Relaxed structures from a DFT study of the aqueous equilibrium [MoO2(O2)(H2O)2] ⇌ [MoO2(O2)(OH)]⁻ + H2O + H⁺; ligand, in any protonation state: peroxide

They can include metastable forms and fragments. Learned potentials proposed many of the starting structures.

A dissolved species (4 H, 1 Mo and 6 O atoms, singlet), relaxed in B3LYP-D4 in a continuum of water:
11
pbc="F F F"
Mo 0.075 0.019 0.038
O -1.299 0.077 -1.339
O -1.552 -0.963 -0.379
O 1.592 -0.695 -0.332
O 0.005 -1.459 1.68
O 0.771 1.693 -1.218
O 0.044 1.185 1.299
H 0.04 -2.387 1.387
H -0.782 -1.387 2.249
H 0.168 2.458 -1.237
H 0.938 1.46 -2.148

A dissolved species (2 H, 1 Mo and 5 O atoms, singlet), relaxed in B3LYP-D4 in a continuum of water:
8
pbc="F F F"
Mo 0.257 -0.689 0.32
O -1.277 -0.54 -0.832
O -1.606 0.831 -0.497
O -0.242 -0.525 1.933
O 0.85 -2.262 0.098
O 1.635 0.507 -0.1
H -1.314 1.319 -1.294
H 1.697 1.359 0.37

A dissolved species (4 H, 1 Mo and 6 O atoms, singlet), relaxed in B3LYP-D4 in a continuum of water:
11
pbc="F F F"
Mo -0.017 -0.108 -0.065
O -1.531 -0.634 -1.176
O -0.372 -0.346 -1.969
O 0.024 1.482 0.576
O 1.915 0.32 -1.05
O -1.639 -0.56 1.37
O 0.875 -1.279 0.82
H -1.353 -0.48 2.297
H 2.625 0.523 -0.415
H 1.893 1.07 -1.671
H -2.421 0.013 1.282

A dissolved species (6 H, 1 Mo and 7 O atoms, singlet), relaxed in B3LYP-D4 in a continuum of water:
14
pbc="F F F"
Mo -0.84 -0.794 0.432
O 1.831 0.211 1.405
O 0.649 -0.518 1.725
O -1.055 -2.469 0.643
O -2.079 -0.061 1.354
O -0.123 1.471 -0.011
O 1.09 -1.065 -0.842
O -1.538 -0.631 -1.347
H 1.473 1.075 1.103
H 0.173 1.679 -0.913
H -0.79 2.141 0.213
H 1.062 -0.649 -1.719
H 1.847 -0.661 -0.371
H -1.7 0.269 -1.674

A dissolved species (4 H, 1 Mo and 6 O atoms, singlet), relaxed in B3LYP-D4 in a continuum of water:
11
pbc="F F F"
Mo -0.623 0.065 -0.755
O 0.152 -1.641 -1.199
O 0.999 -0.521 -1.622
O -1.724 0.376 -1.985
O 0.016 1.804 -0.425
O -1.768 -0.564 0.597
O 0.876 -0.352 1.188
H 0.878 1.958 0
H -1.418 -1.076 1.347
H 1.816 -0.341 0.944
H 0.796 0.292 1.911

A dissolved species (4 H, 1 Mo and 6 O atoms, singlet), relaxed in B3LYP-D4 in a continuum of water:
11
pbc="F F F"
Mo -0.044 0.467 -0.994
O 1.81 -0.999 0.817
O 1.658 0.137 -0.043
O 0.672 1.757 -1.844
O -0.252 -0.824 -2.077
O -1.735 1.285 -0.677
O -0.759 -0.689 0.826
H 2.291 -0.611 1.573
H -2.473 0.748 -0.342
H 0.033 -1.1 1.24
H -1.201 -0.171 1.521

A dissolved species (6 H, 1 Mo and 7 O atoms, singlet), relaxed in B3LYP-D4 in a continuum of water:
14
pbc="F F F"
Mo -0.605 -0.55 -0.27
O -0.839 -2.2 0.72
O -1.785 -1.196 1.119
O -1.475 -0.835 -1.679
O 0.585 0.996 -1.369
O 0.808 0.094 1.524
O -1.382 1.173 0.25
O 1.082 -1.475 -0.687
H 1.428 1.212 -0.931
H 0.097 1.837 -1.424
H 0.766 1.026 1.791
H 1.748 -0.11 1.394
H -1.961 1.139 1.028
H 1.535 -1.11 -1.464

A dissolved species with 12 outer waters (28 H, 1 Mo and 18 O atoms, singlet), relaxed in B3LYP-D4 in a continuum of water:
47
pbc="F F F"
Mo -2.453 -0.431 1.109
O -3.533 1.165 0.863
O -2.855 1.175 2.126
O -0.913 -0.549 0.28
O -3.218 -1.901 1.531
O -3.393 -0.736 -0.816
O -1.359 -0.709 2.948
H -3.126 -1.624 -1.199
H -3.194 -0.036 -1.509
H -0.666 -0.005 3.126
H -0.872 -1.593 2.919
O 1.708 -0.088 1.189
H 0.838 -0.275 0.777
H 2.25 0.383 0.512
O -0.099 -3.023 2.759
H -0.212 -3.242 1.809
H 0.857 -2.781 2.835
O 3.167 1.308 -0.671
H 2.854 1.048 -1.569
H 4.133 1.239 -0.689
O 2.497 -2.112 2.829
H 3.127 -2.702 2.39
H 2.315 -1.391 2.177
O -0.35 1.437 -1.58
H -0.494 0.72 -0.923
H 0.391 1.124 -2.146
O 1.2 3.279 -0.174
H 2.023 2.752 -0.235
H 0.546 2.701 -0.631
O -0.366 -3.221 -0.09
H 0.475 -3.426 -0.525
H -0.406 -2.238 -0.04
O -2.852 1.164 -2.576
H -1.904 1.333 -2.339
H -2.838 0.84 -3.489
O -2.649 -3.146 -1.669
H -1.804 -3.291 -1.181
H -2.412 -3.19 -2.608
O 1.908 0.649 -3.04
H 1.947 -0.276 -3.332
H 2.109 1.172 -3.833
O 1.479 5.55 -1.704
H 1.398 4.721 -1.171
H 2.075 5.316 -2.431
O 0.528 1.127 3.305
H 1.04 0.983 4.115
H 1.102 0.797 2.568

A dissolved species with 12 outer waters (28 H, 1 Mo and 18 O atoms, singlet), relaxed in B3LYP-D4 in a continuum of water:
47
pbc="F F F"
Mo -1.662 0.699 -0.921
O -1.612 2.315 -1.993
O -1.512 2.618 -0.597
O -0.255 -0.323 -0.863
O -3.173 -0.065 -0.653
O -1.868 -0.027 -2.981
O -1.511 0.809 1.225
H -1.833 -1.01 -2.948
H -1.076 0.234 -3.552
H -0.619 1.142 1.553
H -1.543 -0.125 1.592
O 2.922 2.56 -1.629
H 2.846 3.201 -2.352
H 2.265 2.861 -0.947
O 0.261 1.182 4.822
H 0.961 0.864 5.413
H -0.424 0.466 4.824
O 3.598 -1.406 -0.524
H 3.129 -0.93 -1.25
H 3.772 -2.292 -0.876
O -1.309 -1.703 2.127
H -0.363 -1.821 1.919
H -1.809 -2.22 1.443
O -1.175 -2.645 -2.211
H -0.546 -2.075 -1.725
H -0.632 -3.27 -2.714
O 0.896 1.352 2.182
H 1.238 0.463 1.918
H 0.749 1.313 3.162
O -2.811 -2.799 0.116
H -2.234 -3.005 -0.649
H -3.147 -1.909 -0.111
O 0.267 0.636 -4.374
H 1.006 0.417 -3.754
H 0.408 0.075 -5.152
O 1.386 -1.157 1.162
H 0.791 -0.893 0.425
H 2.236 -1.349 0.702
O 2.06 0.078 -2.341
H 2.382 0.987 -2.106
H 1.26 -0.048 -1.785
O -1.655 -0.783 4.71
H -2.542 -0.4 4.775
H -1.609 -1.168 3.804
O 1.114 3.312 0.254
H 1.149 2.674 1.003
H 0.223 3.161 -0.122

A dissolved species with 12 outer waters (28 H, 1 Mo and 18 O atoms, singlet), relaxed in B3LYP-D4 in a continuum of water:
47
pbc="F F F"
Mo 0.501 -1.93 -1.172
O 0.998 -3.774 -0.773
O 2.141 -2.922 -1.114
O 0.114 -1.918 -2.813
O 1.102 -0.192 -0.948
O -1.223 -2.162 -0.435
O 0.976 -1.913 1.259
H 1.509 0.327 -0.168
H -1.348 -2.724 0.388
H 1.939 -2.006 1.486
H 0.659 -1.117 1.745
O 2.626 4.539 -2.225
H 1.97 4.221 -1.564
H 2.091 4.853 -2.969
O 3.599 -2.14 1.864
H 3.736 -2.278 2.814
H 3.98 -1.244 1.678
O 4.478 0.367 1.214
H 3.611 0.834 1.153
H 4.968 0.829 1.911
O -0.902 1.753 -1.325
H -1.475 1.549 -2.107
H -0.195 1.077 -1.358
O 1.943 1.352 0.931
H 1.636 2.217 0.565
H 1.296 1.117 1.638
O -0.018 0.344 2.501
H -0.263 0.395 3.437
H -0.856 0.428 1.976
O -2.079 0.361 0.734
H -1.723 0.97 0.039
H -1.841 -0.522 0.385
O -3.416 -1.354 -2.066
H -3.981 -0.903 -1.396
H -2.667 -1.705 -1.542
O -1.129 -3.585 1.795
H -0.261 -3.124 1.866
H -1.661 -3.243 2.53
O -2.444 0.849 -3.383
H -2.818 0.039 -2.948
H -3.214 1.378 -3.637
O 0.861 3.57 -0.302
H 0.12 3.07 -0.722
H 0.443 4.242 0.257
O -4.716 0.143 -0.091
H -3.834 0.282 0.328
H -5.233 -0.349 0.564

A dissolved species with 12 outer waters (28 H, 1 Mo and 18 O atoms, singlet), relaxed in B3LYP-D4 in a continuum of water:
47
pbc="F F F"
Mo -1.781 -0.063 -1.229
O -0.846 -1.268 -2.417
O -0.137 0.01 -2.325
O -2.994 0.523 -2.256
O -1.317 1.472 -0.304
O -2.703 -1.101 -0.029
O 0.035 -1.004 0.257
H -0.409 1.651 0.136
H -2.483 -1.303 0.967
H 0.939 -0.608 0.178
H -0.198 -0.871 1.188
O 1.155 -3.314 -2.403
H 0.399 -2.699 -2.483
H 1.092 -3.615 -1.472
O 1.081 4.394 -0.544
H 0.199 4.333 -0.992
H 1.063 5.231 -0.056
O -0.398 -3.303 3.026
H 0.289 -2.636 3.268
H -0.103 -3.626 2.15
O -1.427 3.965 -1.586
H -1.572 3.672 -2.513
H -1.527 3.133 -1.078
O 2.539 -0.836 -2.446
H 2.293 -1.788 -2.42
H 1.661 -0.404 -2.509
O 0.876 2.086 0.872
H 1.049 2.965 0.445
H 1.595 1.478 0.588
O 1.361 -1.226 3.554
H 0.752 -0.471 3.375
H 2.022 -1.181 2.846
O 2.557 0.041 0.103
H 3.2 -0.393 0.685
H 2.731 -0.296 -0.816
O -0.463 0.798 3.006
H -0.637 1.376 3.765
H -0.041 1.371 2.329
O -2.24 -1.38 2.449
H -1.624 -2.13 2.668
H -1.75 -0.568 2.704
O 0.738 -3.68 0.395
H 0.49 -2.727 0.328
H 1.649 -3.674 0.726
O -1.997 2.68 -4.021
H -2.401 1.92 -3.561
H -2.716 3.06 -4.549

A dissolved species with 12 outer waters (30 H, 1 Mo and 19 O atoms, singlet), relaxed in B3LYP-D4 in a continuum of water:
50
pbc="F F F"
Mo -1.115 -1.431 -0.996
O -1.321 -3.277 -0.423
O -2.329 -2.424 0.141
O -1.893 -1.436 -2.486
O 0.018 0.381 -1.569
O 0.094 -1.215 1.06
O -2.069 0.095 -0.184
O 0.634 -2.145 -1.493
H 0.84 0.491 -0.973
H -0.54 1.159 -1.396
H -0.419 -0.801 1.799
H 0.853 -0.605 0.889
H -2.725 -0.129 0.524
H 1.176 -1.674 -2.175
O 2.52 -1.199 -3.251
H 3.162 -0.978 -2.543
H 2.203 -0.343 -3.612
O -3.46 2.144 -1.273
H -2.846 2.87 -1.463
H -2.884 1.392 -0.982
O 1.963 0.502 0.108
H 2.831 0.131 -0.181
H 2.084 1.399 0.495
O 1.107 1.042 -4.119
H 0.628 0.9 -3.277
H 1.504 1.922 -4.033
O 1.71 2.994 1.176
H 1.895 3.755 0.603
H 2.115 3.217 2.029
O 4.019 -0.952 -0.868
H 3.693 -1.835 -0.544
H 4.968 -0.92 -0.677
O -1.274 0.046 3.078
H -1.119 0.938 2.673
H -0.886 0.074 3.965
O 2.762 -3.256 -0.207
H 2.475 -3.346 0.728
H 1.943 -2.936 -0.661
O -1.019 2.18 1.437
H -0.087 2.429 1.271
H -1.261 1.522 0.75
O -4.684 2.361 1.209
H -4.225 3.042 1.723
H -4.255 2.382 0.319
O -3.814 -0.197 1.899
H -4.148 0.723 1.78
H -3.062 -0.124 2.522
O 1.444 -3.328 2.267
H 1.887 -2.952 3.043
H 0.908 -2.588 1.899

A dissolved species with 12 outer waters (30 H, 1 Mo and 19 O atoms, singlet), relaxed in B3LYP-D4 in a continuum of water:
50
pbc="F F F"
Mo -1.588 -0.868 0.382
O -1.885 -2.679 1.017
O -2.92 -1.801 1.476
O -2.338 -0.885 -1.146
O -0.342 0.726 -0.355
O -0.337 -0.519 2.237
O -2.542 0.628 1.186
O 0.093 -1.788 -0.113
H 0.513 0.985 0.095
H -0.73 1.515 -0.83
H -0.327 0.418 2.576
H 0.608 -0.803 2.186
H -2.184 1.527 1.041
H 0.67 -1.188 -0.611
O 2.342 -1.022 2.109
H 2.791 -1.583 1.418
H 2.868 -1.106 2.918
O -2.543 -1.54 4.262
H -1.649 -1.165 4.29
H -2.715 -1.628 3.3
O -3.641 1.374 -2.282
H -3.304 0.522 -1.939
H -3.788 1.221 -3.228
O -1.658 3.351 1.086
H -1.586 3.361 0.105
H -2.391 3.944 1.309
O -0.736 -0.489 -3.513
H -1.288 -0.673 -2.728
H -0.645 0.476 -3.516
O 3.559 -2.323 0.076
H 3.62 -1.533 -0.506
H 2.923 -2.909 -0.396
O 1.826 -1.59 -3.208
H 2.326 -0.967 -2.637
H 0.929 -1.195 -3.298
O -1.456 2.786 -1.584
H -2.278 2.367 -1.954
H -0.988 3.196 -2.327
O -0.274 2.031 3.095
H 0.644 2.339 3.14
H -0.689 2.563 2.379
O 2.049 1.235 0.629
H 2.229 0.525 1.297
H 2.258 2.079 1.057
O 1.586 -3.701 -1.407
H 1.689 -3.052 -2.144
H 0.903 -3.263 -0.853
O 3.356 0.007 -1.473
H 2.941 0.583 -0.788
H 4.102 0.513 -1.829

A dissolved species (1 H, 1 Mo and 5 O atoms, charge -1, singlet), relaxed in B3LYP-D4 in a continuum of water:
7
pbc="F F F"
Mo 0.391 -0.239 -0.189
O 0.938 1.517 -0.775
O -0.334 1.604 -0.048
O 0.286 -1.161 -1.64
O -1.16 -0.8 0.801
O 1.696 -0.787 0.791
H -1.817 -0.134 1.06

A dissolved species (1 H, 1 Mo and 5 O atoms, charge -1, singlet), relaxed in B3LYP-D4 in a continuum of water:
7
pbc="F F F"
Mo -0.372 -0.314 0.081
O -0.305 -0.601 -1.829
O 0.663 0.432 -1.44
O -0.026 -1.865 0.742
O -2.001 0.141 0.404
O 0.622 0.892 1.202
H 1.418 1.314 0.84

A dissolved species (1 H, 1 Mo and 5 O atoms, charge -1, singlet), relaxed in B3LYP-D4 in a continuum of water:
7
pbc="F F F"
Mo -0.229 -0.302 -0.042
O -0.258 -0.753 -1.917
O 0.616 0.406 -1.704
O 0.333 -1.709 0.772
O -1.862 0.024 0.386
O 0.77 1.147 0.772
H 0.631 1.187 1.734

A dissolved species (3 H, 1 Mo and 6 O atoms, charge -1, singlet), relaxed in B3LYP-D4 in a continuum of water:
10
pbc="F F F"
Mo -0.073 0.003 0.26
O 2.019 -0.433 2.043
O 0.577 -0.538 2.03
O 0.535 1.632 0.108
O 0.656 -1.185 -0.791
O -1.77 -0.183 0.619
O -1.026 0.675 -1.975
H 2.296 -1.358 1.901
H -1.582 -0.039 -2.328
H -1.632 1.426 -1.867

A dissolved species with 12 outer waters (25 H, 1 Mo and 17 O atoms, charge -1, singlet), relaxed in B3LYP-D4 in a continuum of water:
43
pbc="F F F"
Mo 2.031 0.044 0.449
O 3.226 1.473 0.964
O 1.895 2.026 0.719
O 2.725 -0.64 -0.954
O 0.173 0.084 -0.018
O 2.108 -1.072 1.768
H -0.441 0.788 0.345
O -2.035 -1.356 3.028
H -1.851 -1.643 2.1
H -2.72 -0.675 2.945
O 0.329 -3.941 -0.837
H 0.434 -3.517 -1.722
H -0.309 -3.36 -0.367
O 1.442 3.27 -1.712
H 1.843 4.152 -1.7
H 1.705 2.858 -0.856
O -1.495 1.903 0.993
H -0.975 2.142 1.809
H -2.323 1.508 1.305
O 0.551 -2.694 -3.312
H 0.269 -1.752 -3.176
H -0.103 -3.068 -3.92
O 0.356 -0.248 3.885
H 1.001 -0.589 3.232
H -0.505 -0.639 3.603
O -1.37 -2.101 0.446
H -2.148 -2.011 -0.127
H -0.801 -1.32 0.229
O 2.508 -3.793 0.875
H 2.432 -2.889 1.235
H 1.764 -3.854 0.23
O -2.216 1.548 -3.309
H -3.065 1.193 -3.007
H -1.95 2.208 -2.615
O -0.048 -0.1 -2.796
H 0.019 -0.005 -1.821
H -0.86 0.402 -3.039
O 0.261 2.36 2.985
H 0.292 1.452 3.377
H 0.96 2.338 2.297
O -1.325 3.307 -1.425
H -0.347 3.336 -1.558
H -1.435 2.874 -0.55

A dissolved species with 12 outer waters (25 H, 1 Mo and 17 O atoms, charge -1, singlet), relaxed in B3LYP-D4 in a continuum of water:
43
pbc="F F F"
Mo -0.68 -0.179 -1.968
O -0.053 1.135 -3.237
O -1.308 1.582 -2.627
O -0.991 -1.638 -2.834
O -2.164 -0.03 -0.775
O 0.649 -0.388 -0.885
H -2.188 -0.802 -0.124
O -3.678 -2.657 -2.523
H -3.797 -2.583 -1.565
H -2.779 -2.306 -2.676
O -2.126 -2.126 0.864
H -1.728 -2.8 0.263
H -1.43 -1.98 1.544
O 0.065 -1.788 2.566
H 0.425 -0.876 2.423
H 0.107 -1.952 3.519
O 1.639 2.814 -1.544
H 1.215 2.204 -2.179
H 2.22 2.253 -0.984
O 4.141 -1.449 0.309
H 3.885 -0.506 0.244
H 3.289 -1.929 0.371
O 3.28 1.308 0.228
H 2.581 1.126 0.903
H 3.921 1.887 0.669
O -0.03 2.941 2.516
H -0.119 3.381 1.627
H 0.631 3.461 2.996
O -0.757 -3.838 -0.882
H 0.108 -3.61 -0.475
H -0.812 -3.242 -1.652
O -0.401 3.898 0.018
H 0.281 3.471 -0.554
H -1.235 3.389 -0.113
O -2.817 2.512 -0.024
H -3.107 2.503 0.901
H -2.621 1.568 -0.24
O 1.546 -2.698 0.34
H 1.261 -1.901 -0.16
H 1.144 -2.554 1.223
O 1.07 0.586 1.7
H 0.629 1.423 1.996
H 0.735 0.392 0.8
